Relaxed structures: Pnma GeS(100) on Pbam PbZrO3(011)

5 cells of GeS(100) on 1 of PbZrO3(011), with [011] along [100]; the film is strained by +3.3% and +3.0% in the plane and −1.7% along its normal. The learned potential PET-MAD placed the film on the substrate, for up to three pairs of terminations. DFT then relaxed up to 6 Å on each side of the interface, with the rest of the substrate held and the rest of the film rigid, and the same atoms of each slab alone.

The interface (50 Ge, 72 O, 24 Pb, 50 S and 24 Zr atoms), relaxed in r2SCAN+rVV10:
220
Lattice="5.8805 0 0 0 14.369 0 0 0 60.48" pbc="T T F"
O 1.962 10.779 7.397
O 0.887 3.33 7.708
Pb 0.787 1.227 8.141
Pb 1.995 8.685 8.136
O 4.571 1.221 8.814
Zr 1.446 4.715 8.961
O 3.116 5.752 9.013
O 4.006 8.548 9.049
Zr 1.52 11.809 8.962
O 5.697 12.729 9.39
O 0.09 5.978 9.546
O 2.853 13.033 9.71
O 1.382 10.15 10.094
Zr 4.314 6.905 10.237
Pb 4.3 3.116 10.322
Zr 4.43 14.151 10.257
O 1.877 3.508 10.502
Pb 4.558 10.308 10.507
O 0.413 0.813 10.905
O 3.366 1.279 11.343
O 2.672 7.774 11.442
O 5.533 8.262 11.463
O 4.085 5.456 11.863
Zr 1.476 2.117 12.023
Zr 1.469 9.303 12.058
Pb 1.137 13.052 12.125
Pb 1.73 5.789 12.171
O 4.64 13.194 12.216
O 3.015 10.55 12.677
O 0.057 10.751 12.655
O 5.811 3.183 12.896
O 2.872 3.146 13.299
O 1.622 0.632 13.501
Pb 4.129 0.967 13.734
Zr 4.46 4.531 13.718
Pb 4.649 8.094 13.694
Zr 4.36 11.719 13.713
O 1.176 8.431 13.927
O 2.759 5.789 14.268
O 5.699 6.011 14.422
O 0.182 12.675 14.699
O 3.122 12.897 14.853
O 4.705 10.255 15.194
Pb 1.752 3.35 15.387
Zr 1.52 6.967 15.408
Pb 1.231 10.592 15.427
Zr 1.42 14.155 15.403
O 4.259 3.685 15.62
O 2.94 1.213 15.922
O 0 1.095 16.092
O 2.94 8.07 16.394
O 0 7.952 16.564
O 1.319 5.481 16.866
Zr 4.46 2.199 17.078
Pb 4.692 5.816 17.099
Zr 4.36 9.38 17.083
Pb 4.172 12.943 17.059
O 1.764 13.28 17.293
O 0.182 10.638 17.633
O 3.122 10.86 17.787
O 2.759 3.154 18.064
O 5.699 3.377 18.218
O 4.116 0.735 18.559
Pb 1.709 1.071 18.793
Zr 1.52 4.634 18.769
Pb 1.189 8.198 18.753
Zr 1.42 11.816 18.773
O 4.562 8.533 18.985
O 0 6.062 19.288
O 2.94 5.944 19.458
O 0 12.919 19.759
O 2.94 12.801 19.929
O 1.622 10.33 20.232
Pb 4.649 3.423 20.424
Zr 4.36 7.048 20.444
Zr 4.46 14.229 20.448
Pb 4.129 10.665 20.464
O 1.176 3.759 20.658
O 2.759 1.118 20.999
O 5.699 1.34 21.153
O 0.182 8.003 21.429
O 3.122 8.225 21.584
O 4.705 5.584 21.924
Zr 1.52 2.295 22.139
Zr 1.42 9.483 22.134
Pb 1.752 13.047 22.118
Pb 1.231 5.92 22.158
O 4.252 13.408 22.337
O 2.948 10.933 22.612
O 0.003 10.837 22.74
O 2.874 3.463 23.194
O 5.853 3.276 23.266
O 1.27 0.833 23.595
Pb 4.71 1.017 23.734
Pb 4.177 8.218 23.723
Zr 4.416 4.691 23.804
Zr 4.468 11.893 23.78
O 1.796 8.534 23.99
O 0.302 5.827 24.414
O 3.251 6.184 24.577
O 2.741 12.855 24.781
O 5.64 13.17 24.838
O 4.246 10.338 25.162
Pb 1.332 3.672 25.4
Zr 1.382 14.289 25.547
Zr 1.503 7.139 25.595
Pb 1.708 10.809 25.623
O 4.477 3.814 25.82
O 2.911 1.306 26.045
O 0.065 1.447 26.18
O 5.821 8.091 26.478
O 2.947 8.249 26.696
O 1.821 5.6 26.873
Zr 4.539 9.484 26.941
Zr 4.313 2.182 26.995
Pb 4.011 5.781 27.213
Pb 3.91 12.734 27.269
O 1.345 13.29 27.29
O 5.85 10.971 27.543
O 3.446 3.406 28.482
Ge 1.197 11.942 28.587
Ge 0.984 6.788 29.606
Ge 4.865 0.477 29.691
S 0.408 3.802 29.728
Ge 3.491 9.133 29.746
Ge 2.463 3.045 29.878
S 2.456 0.814 30.012
S 3.427 6.739 30.02
S 1.18 9.288 29.954
S 4.788 12.598 30.023
S 3.288 3.799 31.857
S 4.171 9.629 31.937
S 5.449 1 31.989
S 0.67 6.634 32.036
Ge 5.705 3.39 32.094
S 1.86 12.424 32.084
Ge 0.689 9.125 32.288
Ge 4.173 12.123 32.347
Ge 3.036 6.27 32.378
Ge 1.914 0.34 32.46
Ge 1.764 2.736 34.832
Ge 5.293 5.609 34.832
Ge 2.941 8.483 34.832
Ge 0.588 11.357 34.832
Ge 4.117 14.231 34.832
S 4.163 2.302 35.14
S 1.811 5.175 35.14
S 5.339 8.049 35.14
S 2.987 10.923 35.14
S 0.635 13.797 35.14
S 1.224 2.302 37.156
S 4.752 5.176 37.156
S 2.4 8.05 37.156
S 0.048 10.924 37.156
S 3.576 13.798 37.156
Ge 4.711 2.737 37.462
Ge 2.359 5.611 37.462
Ge 0.007 8.485 37.462
Ge 3.535 11.359 37.462
Ge 1.183 14.233 37.462
Ge 4.942 0.572 39.998
Ge 2.59 3.446 39.998
Ge 0.238 6.319 39.998
Ge 3.766 9.193 39.998
Ge 1.414 12.067 39.998
S 2.546 1.011 40.312
S 0.194 3.885 40.312
S 3.722 6.759 40.312
S 1.37 9.633 40.312
S 4.898 12.506 40.312
S 5.489 1.012 42.317
S 3.136 3.886 42.317
S 0.784 6.76 42.317
S 4.313 9.633 42.317
S 1.96 12.507 42.317
Ge 2.002 0.575 42.633
Ge 5.531 3.449 42.633
Ge 3.178 6.322 42.633
Ge 0.826 9.196 42.633
Ge 4.354 12.07 42.633
Ge 1.764 2.736 45.171
Ge 5.293 5.609 45.171
Ge 2.941 8.483 45.171
Ge 0.588 11.357 45.171
Ge 4.117 14.231 45.171
S 4.163 2.302 45.479
S 1.811 5.175 45.479
S 5.339 8.049 45.479
S 2.987 10.923 45.479
S 0.635 13.797 45.479
S 1.224 2.302 47.494
S 4.752 5.176 47.494
S 2.4 8.05 47.494
S 0.048 10.924 47.494
S 3.576 13.798 47.494
Ge 4.711 2.737 47.8
Ge 2.359 5.611 47.8
Ge 0.007 8.485 47.8
Ge 3.535 11.359 47.8
Ge 1.183 14.233 47.8
Ge 5.014 0.596 50.439
Ge 2.662 3.47 50.439
Ge 0.31 6.343 50.439
Ge 3.838 9.217 50.439
Ge 1.486 12.091 50.439
S 2.618 1.036 50.748
S 0.266 3.909 50.748
S 3.794 6.783 50.748
S 1.442 9.657 50.748
S 4.97 12.531 50.748
S 5.572 1.048 52.734
S 3.22 3.922 52.734
S 0.868 6.796 52.734
S 4.396 9.67 52.734
S 2.044 12.543 52.734
Ge 2.089 0.607 53.049
Ge 5.617 3.48 53.049
Ge 3.265 6.354 53.049
Ge 0.913 9.228 53.049
Ge 4.441 12.102 53.049

The strained slab of Pnma GeS(100) alone (50 Ge and 50 S atoms), relaxed in r2SCAN+rVV10:
100
Lattice="5.8805 0 0 0 14.369 0 0 0 38.4" pbc="T T F"
Ge 5.029 0.541 7.502
Ge 2.678 3.415 7.501
Ge 0.324 6.289 7.502
Ge 3.855 9.164 7.5
Ge 1.503 12.037 7.5
S 2.631 0.979 7.795
S 0.279 3.853 7.794
S 3.806 6.728 7.794
S 1.457 9.601 7.794
S 4.986 12.474 7.795
S 5.558 0.967 9.804
S 3.207 3.841 9.803
S 0.854 6.715 9.804
S 4.383 9.59 9.803
S 2.03 12.463 9.803
Ge 2.079 0.531 10.105
Ge 5.608 3.405 10.104
Ge 3.256 6.279 10.104
Ge 0.904 9.153 10.104
Ge 4.432 12.028 10.104
Ge 1.792 2.685 12.714
Ge 5.32 5.559 12.714
Ge 2.968 8.433 12.714
Ge 0.616 11.306 12.714
Ge 4.144 14.18 12.714
S 4.19 2.251 13.022
S 1.838 5.125 13.022
S 5.366 7.999 13.022
S 3.014 10.873 13.022
S 0.662 13.746 13.022
S 1.252 2.252 15.037
S 4.78 5.126 15.037
S 2.428 7.999 15.037
S 0.075 10.873 15.037
S 3.604 13.747 15.037
Ge 4.739 2.687 15.343
Ge 2.386 5.561 15.343
Ge 0.034 8.434 15.343
Ge 3.562 11.308 15.343
Ge 1.21 14.182 15.343
Ge 4.97 0.521 17.88
Ge 2.618 3.395 17.88
Ge 0.265 6.269 17.88
Ge 3.794 9.143 17.88
Ge 1.442 12.017 17.88
S 2.573 0.961 18.194
S 0.221 3.834 18.194
S 3.749 6.708 18.194
S 1.397 9.582 18.194
S 4.925 12.456 18.194
S 5.516 0.962 20.198
S 3.164 3.835 20.198
S 0.812 6.709 20.198
S 4.34 9.583 20.198
S 1.988 12.457 20.198
Ge 2.03 0.524 20.515
Ge 5.558 3.398 20.515
Ge 3.206 6.272 20.515
Ge 0.854 9.146 20.515
Ge 4.382 12.02 20.515
Ge 1.792 2.685 23.052
Ge 5.32 5.559 23.052
Ge 2.968 8.433 23.052
Ge 0.616 11.306 23.052
Ge 4.144 14.18 23.052
S 4.19 2.251 23.36
S 1.838 5.125 23.36
S 5.366 7.999 23.36
S 3.014 10.873 23.36
S 0.662 13.746 23.36
S 1.252 2.252 25.376
S 4.78 5.126 25.376
S 2.428 7.999 25.376
S 0.075 10.873 25.376
S 3.604 13.747 25.376
Ge 4.739 2.687 25.681
Ge 2.386 5.561 25.681
Ge 0.034 8.434 25.681
Ge 3.562 11.308 25.681
Ge 1.21 14.182 25.681
Ge 5.042 0.545 28.32
Ge 2.69 3.419 28.32
Ge 0.337 6.293 28.32
Ge 3.866 9.167 28.32
Ge 1.513 12.04 28.32
S 2.645 0.985 28.629
S 0.293 3.859 28.629
S 3.821 6.733 28.629
S 1.469 9.607 28.629
S 4.997 12.48 28.629
S 5.599 0.998 30.615
S 3.247 3.872 30.615
S 0.895 6.745 30.615
S 4.423 9.619 30.615
S 2.071 12.493 30.615
Ge 2.117 0.556 30.93
Ge 5.645 3.43 30.93
Ge 3.293 6.304 30.93
Ge 0.941 9.177 30.93
Ge 4.469 12.051 30.93
